Relaxed structures from a DFT study of these cases:
- bis(acetylacetonato)dioxomolybdenum adsorbed on a full inhibitor layer of (dimethylamino)trimethylsilane (bound by SiMe3(NMe2) → SiC5H14N* + ½ H2; 2.0 per nm²) on bare Mo(110)
- the reaction MoO2(acac)2 → C10H13MoO6* + H* (by C-H scission; MoO2(acac)2 = bis(acetylacetonato)dioxomolybdenum) at a full inhibitor layer of (dimethylamino)trimethylsilane (bound by SiMe3(NMe2) → SiC5H14N* + ½ H2; 2.0 per nm²) on bare Mo(110)
- bis(acetylacetonato)dioxomolybdenum adsorbed on a full inhibitor layer of (dimethylamino)trimethylsilane (bound by SiMe3(NMe2) → SiC5H14N* + ½ H2; 2.0 per nm²), less one molecule per cell, on bare Mo(110)
- the reaction MoO2(acac)2 → C10H13MoO6* + H* (by C-H scission; MoO2(acac)2 = bis(acetylacetonato)dioxomolybdenum) at a full inhibitor layer of (dimethylamino)trimethylsilane (bound by SiMe3(NMe2) → SiC5H14N* + ½ H2; 2.0 per nm²), less one molecule per cell, on bare Mo(110)

They can include metastable forms and reference structures, such as a clean host or a free molecule. Learned potentials proposed many of the starting structures, and made any amorphous part.

A slab (C20H42Mo89N2O6Si2), relaxed in r2SCAN+rVV10 with the first 44 atoms held:
161
Lattice="12.9631 0 0 -6.1003 11.8623 0 0 0 27.5" pbc="T T F"
Mo 6.482 0 6
Mo 9.15 0.539 6
Mo 11.819 1.078 6
Mo 1.525 1.618 6
Mo 4.194 2.157 6
Mo 6.863 2.696 6
Mo 9.532 3.235 6
Mo -0.762 3.774 6
Mo 1.906 4.314 6
Mo 4.575 4.853 6
Mo 7.244 5.392 6
Mo -3.05 5.931 6
Mo -0.381 6.47 6
Mo 2.288 7.01 6
Mo 4.957 7.549 6
Mo 7.625 8.088 6
Mo -2.669 8.627 6
Mo 0 9.166 6
Mo 2.669 9.706 6
Mo 5.338 10.245 6
Mo -4.957 10.784 6
Mo -2.288 11.323 6
Mo 0 0 8.223
Mo 2.669 0.539 8.223
Mo 5.338 1.078 8.223
Mo 8.007 1.618 8.223
Mo 10.676 2.157 8.223
Mo 0.381 2.696 8.223
Mo 3.05 3.235 8.223
Mo 5.719 3.774 8.223
Mo 8.388 4.314 8.223
Mo -1.906 4.853 8.223
Mo 0.763 5.392 8.223
Mo 3.431 5.931 8.223
Mo 6.1 6.47 8.223
Mo 8.769 7.01 8.223
Mo -1.525 7.549 8.223
Mo 1.144 8.088 8.223
Mo 3.813 8.627 8.223
Mo 6.482 9.166 8.223
Mo -3.813 9.706 8.223
Mo -1.144 10.245 8.223
Mo 1.525 10.784 8.223
Mo 4.194 11.323 8.223
Mo 6.477 0.005 10.446
Mo -0.752 3.765 10.445
Mo 4.582 4.834 10.434
Mo 7.592 8.11 10.419
Mo -0.022 9.19 10.446
Mo 2.688 9.72 10.441
Mo 9.137 0.525 10.475
Mo 11.816 1.084 10.46
Mo 1.524 1.626 10.459
Mo 4.19 2.126 10.453
Mo 6.88 2.697 10.461
Mo 9.541 3.235 10.455
Mo 1.916 4.321 10.477
Mo 7.251 5.402 10.468
Mo 9.899 5.926 10.475
Mo -0.397 6.463 10.5
Mo 2.291 7.011 10.47
Mo 4.936 7.514 10.465
Mo -2.69 8.612 10.451
Mo 5.324 10.239 10.456
Mo -4.946 10.804 10.457
Mo -2.293 11.321 10.454
Mo 5.697 3.761 12.547
Mo 6.533 9.152 12.538
Mo -1.163 10.207 12.531
Mo 0.03 0.007 12.563
Mo 5.335 1.094 12.595
Mo 8.015 1.627 12.555
Mo 10.683 2.171 12.584
Mo 3.013 3.281 12.575
Mo -2.009 4.796 12.59
Mo 6.123 6.47 12.566
Mo 8.837 6.978 12.606
Mo 1.174 8.167 12.553
Mo -3.791 9.665 12.578
Mo 2.651 0.494 12.679
Mo 0.405 2.691 12.674
Mo 0.715 5.407 12.664
Mo 3.811 8.63 12.659
Mo 1.486 10.778 12.738
Mo 4.194 11.29 12.664
Mo 8.294 4.249 12.761
Mo 3.479 5.91 12.837
Mo -1.517 7.563 12.758
O 0.24 6.999 13.93
C -2.785 6.365 14.39
H 4.826 11.788 14.532
C 1.615 3.184 14.562
H 2.651 3.635 14.631
H -2.21 5.392 14.589
C 3.207 10.188 14.58
O 3.515 5.89 14.723
O 3.473 8.817 14.69
H 5.003 0.383 14.802
H -2.153 7.1 14.94
Mo 2.084 7.232 14.932
N 2.902 0.571 15.037
H 4.397 2.073 14.994
H 1.037 4 15.021
H 6.389 7.066 15.028
C 1.869 10.651 15.034
N 8.17 4.326 15.137
H 6.074 4.754 15.162
H -2.592 10.422 15.244
C 4.333 10.993 15.192
H 12.877 0.103 15.288
C 4.269 1.039 15.324
H 1.871 11.713 15.267
H 8.748 2.315 15.397
H 6.519 3.048 15.377
H -4.331 10.681 15.402
H 10.08 3.463 15.509
Si 8.703 6.021 15.522
H 5.132 10.323 15.505
C 6.796 4.077 15.63
Si 1.709 1.757 15.724
C 7.223 7.161 15.735
H 7.567 8.197 15.659
C -3.355 11.098 15.651
C 9.033 3.304 15.775
O 0.927 8.651 15.938
C 1.004 9.915 15.867
H 3.989 11.596 16.037
C 0.118 0.847 16.063
H -0.724 1.545 16.065
O 0.962 5.927 16.093
H 4.505 0.973 16.392
H 6.738 4.197 16.722
H 6.808 7.01 16.739
O 3.241 7.47 16.734
H -3.242 11.146 16.745
H -0.894 10.315 16.782
H 0.208 11.721 16.752
H 8.921 3.32 16.867
C 0.144 10.642 16.858
H 0.149 0.33 17.027
H -0.426 4.081 17.101
H 3.224 2.972 17.321
C 1.104 5.567 17.311
C 9.394 5.982 17.273
C 2.408 2.252 17.402
H -2.706 5.324 17.359
H -3.247 6.99 17.551
C 3.167 6.823 17.817
C -0.039 4.765 17.86
H 0.496 10.362 17.855
H 2.764 1.385 17.967
H 1.624 2.718 18
H 8.644 5.664 18.003
H -0.841 5.462 18.116
C 2.163 5.905 18.148
H 5.142 6.501 18.524
H 0.229 4.218 18.762
C 4.267 7.095 18.806
H 4.557 8.144 18.757
H 2.176 5.475 19.141
H 3.986 6.826 19.824

A slab (C20H42Mo89N2O6Si2), relaxed in r2SCAN+rVV10 with the first 44 atoms held:
161
Lattice="12.9631 0 0 -6.1003 11.8623 0 0 0 27.5" pbc="T T F"
Mo 6.482 0 6
Mo 9.15 0.539 6
Mo 11.819 1.078 6
Mo 1.525 1.618 6
Mo 4.194 2.157 6
Mo 6.863 2.696 6
Mo 9.532 3.235 6
Mo -0.762 3.774 6
Mo 1.906 4.314 6
Mo 4.575 4.853 6
Mo 7.244 5.392 6
Mo -3.05 5.931 6
Mo -0.381 6.47 6
Mo 2.288 7.01 6
Mo 4.957 7.549 6
Mo 7.625 8.088 6
Mo -2.669 8.627 6
Mo 0 9.166 6
Mo 2.669 9.706 6
Mo 5.338 10.245 6
Mo -4.957 10.784 6
Mo -2.288 11.323 6
Mo 0 0 8.223
Mo 2.669 0.539 8.223
Mo 5.338 1.078 8.223
Mo 8.007 1.618 8.223
Mo 10.676 2.157 8.223
Mo 0.381 2.696 8.223
Mo 3.05 3.235 8.223
Mo 5.719 3.774 8.223
Mo 8.388 4.314 8.223
Mo -1.906 4.853 8.223
Mo 0.763 5.392 8.223
Mo 3.431 5.931 8.223
Mo 6.1 6.47 8.223
Mo 8.769 7.01 8.223
Mo -1.525 7.549 8.223
Mo 1.144 8.088 8.223
Mo 3.813 8.627 8.223
Mo 6.482 9.166 8.223
Mo -3.813 9.706 8.223
Mo -1.144 10.245 8.223
Mo 1.525 10.784 8.223
Mo 4.194 11.323 8.223
Mo 6.476 0.005 10.447
Mo -0.755 3.765 10.442
Mo 4.581 4.836 10.433
Mo 7.592 8.111 10.419
Mo -0.023 9.189 10.447
Mo 2.687 9.719 10.441
Mo 9.135 0.525 10.475
Mo 11.816 1.084 10.458
Mo 1.524 1.626 10.458
Mo 4.19 2.126 10.453
Mo 6.879 2.7 10.461
Mo 9.541 3.236 10.455
Mo 1.915 4.321 10.476
Mo 7.25 5.404 10.468
Mo 9.899 5.927 10.475
Mo -0.398 6.463 10.501
Mo 2.291 7.01 10.471
Mo 4.936 7.515 10.466
Mo -2.689 8.612 10.452
Mo 5.324 10.24 10.454
Mo -4.944 10.805 10.456
Mo -2.293 11.32 10.454
Mo 6.533 9.156 12.536
Mo -1.166 10.207 12.535
Mo 0.028 0.013 12.559
Mo 5.332 1.094 12.595
Mo 8.014 1.628 12.555
Mo 10.68 2.171 12.584
Mo 3.016 3.283 12.569
Mo 5.699 3.763 12.551
Mo -2.01 4.795 12.591
Mo 6.122 6.472 12.565
Mo 8.841 6.98 12.606
Mo 1.176 8.165 12.557
Mo -3.79 9.667 12.579
Mo 2.647 0.496 12.684
Mo 0.401 2.691 12.671
Mo 0.715 5.404 12.665
Mo 3.811 8.633 12.658
Mo 1.484 10.778 12.739
Mo 4.193 11.293 12.663
Mo 8.292 4.248 12.758
Mo 3.483 5.913 12.842
Mo -1.515 7.561 12.761
O 0.242 6.996 13.934
C -2.788 6.362 14.397
C 1.603 3.215 14.546
H 4.82 11.799 14.531
H 2.655 3.636 14.608
H -2.22 5.385 14.592
C 3.21 10.192 14.582
O 3.517 5.901 14.725
O 3.476 8.822 14.691
H 4.976 0.398 14.813
Mo 2.086 7.242 14.935
N 2.876 0.6 15.045
H 4.383 2.091 15.005
H 1.057 4.047 15.014
H -2.154 7.09 14.952
H 6.37 7.063 14.998
C 1.873 10.657 15.034
N 8.16 4.325 15.133
H 6.062 4.743 15.144
C 4.337 10.998 15.191
H 12.841 0.163 15.313
C 4.246 1.058 15.335
H -2.635 10.448 15.268
H 1.874 11.72 15.262
H 8.752 2.318 15.393
H 6.515 3.039 15.369
H -4.374 10.723 15.412
H 10.073 3.477 15.522
Si 8.687 6.022 15.515
H 5.141 10.33 15.494
C 6.784 4.071 15.618
H 7.546 8.198 15.626
Si 1.69 1.8 15.725
C 7.203 7.162 15.707
C -3.395 11.132 15.666
C 9.025 3.309 15.776
O 0.925 8.659 15.938
C 1.001 9.923 15.862
H 3.997 11.595 16.041
C 0.096 0.905 16.085
H -0.739 1.611 16.094
O 0.967 5.941 16.102
H 4.479 0.989 16.404
H 6.719 4.196 16.71
H 6.78 7.019 16.709
O 3.243 7.485 16.74
H -0.912 10.332 16.74
H 0.195 11.734 16.725
C 0.125 10.655 16.835
H -3.29 11.187 16.76
H 8.902 3.321 16.868
H 0.132 0.391 17.051
H -0.464 4.148 17.115
H 3.216 3.034 17.3
C 1.082 5.614 17.331
C 9.351 5.993 17.278
C 2.397 2.317 17.393
H 10.213 5.338 17.387
H -3.3 7.004 17.557
C 3.141 6.873 17.841
H 0.457 10.378 17.839
C -0.073 4.827 17.876
H 2.75 1.458 17.972
H 1.615 2.796 17.983
H 8.586 5.678 17.995
H -0.867 5.535 18.128
C 2.122 5.976 18.183
H 5.121 6.602 18.554
H 0.184 4.277 18.78
C 4.228 7.165 18.84
H 4.487 8.223 18.804
H 2.111 5.576 19.187
H 3.951 6.877 19.853

A slab (C20H42Mo89N2O6Si2, net moment 0.8 μB), relaxed in r2SCAN+rVV10 with the first 44 atoms held:
161
Lattice="12.9631 0 0 -6.1003 11.8623 0 0 0 27.5" pbc="T T F"
Mo 6.482 0 6
Mo 9.15 0.539 6
Mo 11.819 1.078 6
Mo 1.525 1.618 6
Mo 4.194 2.157 6
Mo 6.863 2.696 6
Mo 9.532 3.235 6
Mo -0.762 3.774 6
Mo 1.906 4.314 6
Mo 4.575 4.853 6
Mo 7.244 5.392 6
Mo -3.05 5.931 6
Mo -0.381 6.47 6
Mo 2.288 7.01 6
Mo 4.957 7.549 6
Mo 7.625 8.088 6
Mo -2.669 8.627 6
Mo 0 9.166 6
Mo 2.669 9.706 6
Mo 5.338 10.245 6
Mo -4.957 10.784 6
Mo -2.288 11.323 6
Mo 0 0 8.223
Mo 2.669 0.539 8.223
Mo 5.338 1.078 8.223
Mo 8.007 1.618 8.223
Mo 10.676 2.157 8.223
Mo 0.381 2.696 8.223
Mo 3.05 3.235 8.223
Mo 5.719 3.774 8.223
Mo 8.388 4.314 8.223
Mo -1.906 4.853 8.223
Mo 0.763 5.392 8.223
Mo 3.431 5.931 8.223
Mo 6.1 6.47 8.223
Mo 8.769 7.01 8.223
Mo -1.525 7.549 8.223
Mo 1.144 8.088 8.223
Mo 3.813 8.627 8.223
Mo 6.482 9.166 8.223
Mo -3.813 9.706 8.223
Mo -1.144 10.245 8.223
Mo 1.525 10.784 8.223
Mo 4.194 11.323 8.223
Mo 6.476 0.004 10.449
Mo -0.75 3.768 10.448
Mo 4.582 4.834 10.43
Mo 7.592 8.11 10.419
Mo -0.021 9.188 10.448
Mo 2.687 9.719 10.441
Mo 9.134 0.523 10.474
Mo 11.815 1.084 10.457
Mo 1.523 1.626 10.459
Mo 4.191 2.124 10.452
Mo 6.881 2.698 10.461
Mo 9.541 3.236 10.454
Mo 1.915 4.322 10.474
Mo 7.249 5.404 10.467
Mo 9.899 5.928 10.474
Mo -0.397 6.465 10.499
Mo 2.29 7.009 10.474
Mo 4.934 7.515 10.467
Mo -2.69 8.613 10.451
Mo 5.324 10.239 10.454
Mo -4.945 10.806 10.457
Mo -2.293 11.319 10.455
Mo 5.697 3.768 12.548
Mo 6.534 9.152 12.534
Mo -1.167 10.208 12.538
Mo 0.031 0.011 12.559
Mo 5.329 1.094 12.591
Mo 8.012 1.627 12.553
Mo 10.678 2.171 12.58
Mo 3.015 3.288 12.564
Mo -2.009 4.795 12.589
Mo 6.125 6.468 12.566
Mo 8.838 6.978 12.604
Mo 1.171 8.165 12.558
Mo -3.787 9.668 12.579
Mo 2.643 0.499 12.688
Mo 0.399 2.694 12.67
Mo 0.725 5.403 12.672
Mo 3.814 8.638 12.659
Mo 1.485 10.777 12.74
Mo 4.195 11.293 12.662
Mo 8.295 4.25 12.756
Mo -1.515 7.563 12.759
Mo 3.481 5.914 12.855
O 0.233 6.991 13.93
C -2.788 6.369 14.393
C 1.596 3.246 14.537
H 4.826 11.806 14.525
H 2.66 3.645 14.588
H -2.207 5.401 14.59
C 3.222 10.192 14.587
O 3.519 5.949 14.732
O 3.49 8.823 14.69
H 4.973 0.426 14.823
H -2.165 7.108 14.947
N 2.873 0.63 15.049
H 4.381 2.12 15.002
H 1.074 4.089 15.015
H 6.367 7.042 14.998
Mo 2.059 7.273 14.982
C 1.888 10.667 15.038
N 8.18 4.311 15.129
H 6.079 4.709 15.161
C 4.352 11 15.187
H 12.84 0.184 15.33
C 4.243 1.09 15.339
H -2.637 10.479 15.285
H 1.902 11.732 15.258
H 8.786 2.309 15.386
H 6.549 3.009 15.375
H -4.374 10.753 15.434
H 10.104 3.474 15.489
Si 8.691 6.014 15.511
H 5.161 10.335 15.482
C 6.811 4.042 15.627
Si 1.684 1.832 15.721
C 7.194 7.134 15.714
H 7.53 8.174 15.656
C -3.396 11.165 15.68
C 9.061 3.302 15.762
C 0.999 9.958 15.87
O 0.887 8.697 15.957
H 4.017 11.595 16.041
C 0.092 0.937 16.091
H -0.745 1.642 16.086
O 0.945 5.962 16.149
H 4.472 1.028 16.409
H 6.756 4.163 16.719
H 6.766 6.967 16.71
H 0.228 11.798 16.707
O 3.202 7.537 16.773
H -0.897 10.411 16.765
C 0.145 10.722 16.839
H -3.285 11.228 16.774
H 8.954 3.316 16.855
H 0.127 0.439 17.064
H -0.461 4.155 17.179
H 3.213 3.079 17.28
C 9.368 5.986 17.268
C 2.393 2.365 17.383
H -2.724 5.341 17.361
C 1.058 5.651 17.382
H -3.29 6.999 17.548
H 0.489 10.462 17.844
C -0.08 4.845 17.934
C 3.094 6.951 17.888
H 2.747 1.512 17.97
H 1.613 2.851 17.97
H 8.616 5.658 17.992
H -0.886 5.537 18.19
C 2.086 6.045 18.236
H 5.08 6.767 18.616
H 0.194 4.304 18.838
C 4.16 7.29 18.894
H 4.373 8.358 18.857
H 2.073 5.661 19.246
H 3.887 6.995 19.906

A slab (C20H42Mo89N2O6Si2), relaxed in r2SCAN+rVV10 with the first 44 atoms held:
161
Lattice="12.9631 0 0 -6.1003 11.8623 0 0 0 27.5" pbc="T T F"
Mo 6.482 0 6
Mo 9.15 0.539 6
Mo 11.819 1.078 6
Mo 1.525 1.618 6
Mo 4.194 2.157 6
Mo 6.863 2.696 6
Mo 9.532 3.235 6
Mo -0.762 3.774 6
Mo 1.906 4.314 6
Mo 4.575 4.853 6
Mo 7.244 5.392 6
Mo -3.05 5.931 6
Mo -0.381 6.47 6
Mo 2.288 7.01 6
Mo 4.957 7.549 6
Mo 7.625 8.088 6
Mo -2.669 8.627 6
Mo 0 9.166 6
Mo 2.669 9.706 6
Mo 5.338 10.245 6
Mo -4.957 10.784 6
Mo -2.288 11.323 6
Mo 0 0 8.223
Mo 2.669 0.539 8.223
Mo 5.338 1.078 8.223
Mo 8.007 1.618 8.223
Mo 10.676 2.157 8.223
Mo 0.381 2.696 8.223
Mo 3.05 3.235 8.223
Mo 5.719 3.774 8.223
Mo 8.388 4.314 8.223
Mo -1.906 4.853 8.223
Mo 0.763 5.392 8.223
Mo 3.431 5.931 8.223
Mo 6.1 6.47 8.223
Mo 8.769 7.01 8.223
Mo -1.525 7.549 8.223
Mo 1.144 8.088 8.223
Mo 3.813 8.627 8.223
Mo 6.482 9.166 8.223
Mo -3.813 9.706 8.223
Mo -1.144 10.245 8.223
Mo 1.525 10.784 8.223
Mo 4.194 11.323 8.223
Mo 6.478 0.003 10.445
Mo 9.536 3.247 10.445
Mo -0.755 3.769 10.439
Mo 4.582 4.835 10.435
Mo 7.591 8.11 10.418
Mo -0.018 9.191 10.444
Mo 9.131 0.533 10.465
Mo 11.812 1.08 10.464
Mo 1.524 1.627 10.456
Mo 4.193 2.125 10.454
Mo 6.88 2.7 10.46
Mo 1.913 4.317 10.473
Mo 7.249 5.402 10.466
Mo 9.897 5.929 10.472
Mo -0.396 6.467 10.498
Mo 2.291 7.009 10.469
Mo 4.934 7.512 10.465
Mo -2.69 8.614 10.451
Mo 2.692 9.727 10.459
Mo 5.322 10.239 10.464
Mo -4.938 10.803 10.45
Mo -2.29 11.322 10.452
Mo 6.524 9.149 12.53
Mo -1.158 10.206 12.53
Mo 0.064 0.02 12.578
Mo 5.338 1.092 12.592
Mo 8.017 1.599 12.551
Mo 10.691 2.196 12.589
Mo 3.026 3.281 12.576
Mo 5.698 3.753 12.552
Mo -2.005 4.803 12.586
Mo 6.127 6.459 12.571
Mo 8.834 6.977 12.6
Mo 1.173 8.163 12.56
Mo -3.796 9.673 12.57
Mo 2.65 0.495 12.683
Mo 0.43 2.716 12.679
Mo 8.299 4.244 12.739
Mo 0.722 5.408 12.664
Mo 3.802 8.617 12.651
Mo 1.512 10.774 12.746
Mo 3.478 5.9 12.836
Mo -1.525 7.565 12.755
Mo 4.237 11.289 12.752
H 11.465 0.725 13.589
O 0.214 6.989 13.92
C -2.799 6.375 14.388
C 1.628 3.173 14.57
H 2.682 3.586 14.633
H -2.229 5.402 14.591
O 3.495 5.867 14.722
O 3.47 8.73 14.715
H 4.977 0.355 14.814
C 3.222 10.064 14.783
H 6.299 7.002 14.934
Mo 2.035 7.171 14.944
N 2.876 0.554 15.041
H 4.382 2.044 15.02
H 1.084 4.007 15.034
H -2.185 7.106 14.96
C 4.352 10.898 14.986
N 8.172 4.301 15.112
H 6.065 4.668 15.128
C 1.889 10.581 15.084
H -2.652 10.391 15.227
H 12.774 0.157 15.315
C 4.245 1.009 15.341
H 5.253 10.368 15.274
H 1.917 11.641 15.322
H 8.804 2.309 15.393
H 6.56 2.976 15.367
H -4.388 10.684 15.393
H 10.106 3.492 15.484
Si 8.65 6.016 15.473
H 4.181 11.827 15.517
C 6.806 4.016 15.606
H 7.436 8.153 15.608
C -3.401 11.078 15.642
Si 1.693 1.747 15.735
C 7.124 7.105 15.654
C 9.065 3.31 15.757
O 0.868 8.604 15.942
C 0.962 9.864 15.874
C 0.09 0.87 16.094
O 0.879 5.878 16.081
H -0.726 1.597 16.151
H 4.474 0.932 16.409
H 6.684 6.924 16.643
H 6.74 4.152 16.697
H -0.953 10.297 16.738
H -3.285 11.113 16.736
H 0.17 11.688 16.718
H 8.957 3.335 16.85
O 3.149 7.402 16.762
C 0.086 10.611 16.834
H 0.139 0.332 17.045
H -0.544 4.043 17.036
C 9.298 6.031 17.242
H 3.231 2.945 17.327
C 1.001 5.505 17.297
C 2.404 2.237 17.41
H -2.781 5.407 17.359
H -3.386 7.055 17.512
C -0.149 4.695 17.819
C 3.055 6.754 17.844
H 0.414 10.338 17.841
H 2.747 1.366 17.978
H 1.628 2.717 18.007
H 8.543 5.699 17.96
H -0.944 5.387 18.107
C 2.046 5.836 18.155
H 5.041 6.491 18.543
H 0.116 4.112 18.699
H 4.381 8.091 18.849
C 4.139 7.028 18.85
H 2.043 5.398 19.143
H 3.868 6.702 19.853

A slab (C20H42Mo89N2O6Si2, net moment 0.8 μB), relaxed in r2SCAN+rVV10 with the first 44 atoms held:
161
Lattice="12.9631 0 0 -6.1003 11.8623 0 0 0 27.5" pbc="T T F"
Mo 6.482 0 6
Mo 9.15 0.539 6
Mo 11.819 1.078 6
Mo 1.525 1.618 6
Mo 4.194 2.157 6
Mo 6.863 2.696 6
Mo 9.532 3.235 6
Mo -0.762 3.774 6
Mo 1.906 4.314 6
Mo 4.575 4.853 6
Mo 7.244 5.392 6
Mo -3.05 5.931 6
Mo -0.381 6.47 6
Mo 2.288 7.01 6
Mo 4.957 7.549 6
Mo 7.625 8.088 6
Mo -2.669 8.627 6
Mo 0 9.166 6
Mo 2.669 9.706 6
Mo 5.338 10.245 6
Mo -4.957 10.784 6
Mo -2.288 11.323 6
Mo 0 0 8.223
Mo 2.669 0.539 8.223
Mo 5.338 1.078 8.223
Mo 8.007 1.618 8.223
Mo 10.676 2.157 8.223
Mo 0.381 2.696 8.223
Mo 3.05 3.235 8.223
Mo 5.719 3.774 8.223
Mo 8.388 4.314 8.223
Mo -1.906 4.853 8.223
Mo 0.763 5.392 8.223
Mo 3.431 5.931 8.223
Mo 6.1 6.47 8.223
Mo 8.769 7.01 8.223
Mo -1.525 7.549 8.223
Mo 1.144 8.088 8.223
Mo 3.813 8.627 8.223
Mo 6.482 9.166 8.223
Mo -3.813 9.706 8.223
Mo -1.144 10.245 8.223
Mo 1.525 10.784 8.223
Mo 4.194 11.323 8.223
Mo 6.477 0.001 10.447
Mo 9.535 3.248 10.443
Mo -0.753 3.771 10.443
Mo 4.583 4.832 10.433
Mo 7.592 8.11 10.419
Mo -2.688 8.616 10.449
Mo -0.016 9.189 10.446
Mo -4.936 10.804 10.45
Mo 9.13 0.531 10.466
Mo 11.81 1.08 10.462
Mo 1.524 1.626 10.454
Mo 4.194 2.121 10.452
Mo 6.883 2.697 10.46
Mo 1.913 4.318 10.469
Mo 7.248 5.403 10.466
Mo 9.898 5.93 10.471
Mo -0.396 6.468 10.498
Mo 2.29 7.008 10.473
Mo 4.933 7.511 10.467
Mo 2.691 9.726 10.46
Mo 5.323 10.239 10.461
Mo -2.29 11.321 10.452
Mo 8.015 1.599 12.55
Mo 6.523 9.15 12.528
Mo -1.162 10.206 12.539
Mo 0.064 0.025 12.575
Mo 5.331 1.091 12.589
Mo 10.686 2.193 12.586
Mo 3.025 3.286 12.566
Mo 5.696 3.762 12.552
Mo -2.006 4.801 12.583
Mo 6.131 6.459 12.572
Mo 8.832 6.977 12.597
Mo 1.169 8.159 12.565
Mo 3.808 8.627 12.647
Mo -3.791 9.68 12.57
Mo 2.64 0.499 12.694
Mo 0.425 2.719 12.673
Mo 8.299 4.244 12.736
Mo 0.733 5.405 12.67
Mo 1.508 10.77 12.746
Mo -1.526 7.57 12.754
Mo 4.242 11.291 12.75
Mo 3.477 5.904 12.853
H 11.469 0.729 13.587
O 0.205 6.98 13.92
C -2.8 6.382 14.384
C 1.614 3.241 14.542
H 2.69 3.608 14.593
H -2.227 5.411 14.587
O 3.503 5.935 14.73
O 3.482 8.732 14.713
H 4.939 0.389 14.834
C 3.236 10.063 14.794
H 6.289 6.989 14.933
H 4.366 2.085 15.027
H 1.117 4.097 15.021
H -2.189 7.111 14.96
Mo 2.007 7.21 14.994
C 4.367 10.897 14.988
N 2.842 0.612 15.055
N 8.181 4.294 15.108
H 6.072 4.643 15.133
C 1.905 10.591 15.092
H -2.71 10.446 15.274
H 5.271 10.367 15.268
H 1.944 11.653 15.317
H 12.724 0.251 15.362
C 4.215 1.054 15.355
H 8.829 2.308 15.389
H 6.582 2.956 15.371
H -4.442 10.759 15.428
H 10.123 3.5 15.468
Si 8.646 6.014 15.466
H 4.201 11.828 15.517
C 6.819 3.998 15.608
H 7.418 8.138 15.626
Si 1.668 1.827 15.729
C 9.085 3.311 15.749
C 7.112 7.088 15.656
C -3.453 11.146 15.676
C 0.952 9.901 15.876
O 0.819 8.645 15.955
C 0.054 0.98 16.118
O 0.865 5.904 16.142
H -0.748 1.724 16.156
H 4.438 0.982 16.426
H 6.671 6.889 16.642
H 6.758 4.134 16.698
H -0.957 10.376 16.732
H 0.178 11.756 16.666
H 8.985 3.339 16.842
O 3.1 7.485 16.802
C 0.085 10.685 16.814
H -3.34 11.198 16.77
H 0.099 0.472 17.087
H -0.567 4.111 17.127
C 9.307 6.03 17.23
H 3.223 3.053 17.281
H -2.757 5.427 17.327
C 2.39 2.355 17.388
C 0.95 5.601 17.38
H -3.399 7.057 17.506
H 0.415 10.44 17.829
C -0.183 4.771 17.907
C 2.952 6.932 17.931
H 2.729 1.498 17.979
H 1.621 2.858 17.974
H 8.569 5.67 17.954
H -0.989 5.448 18.202
C 1.945 6.021 18.261
H 4.933 6.897 18.696
H 0.099 4.194 18.787
C 3.965 7.329 18.969
H 4.086 8.413 18.963
H 1.904 5.652 19.277
H 3.697 6.988 19.967
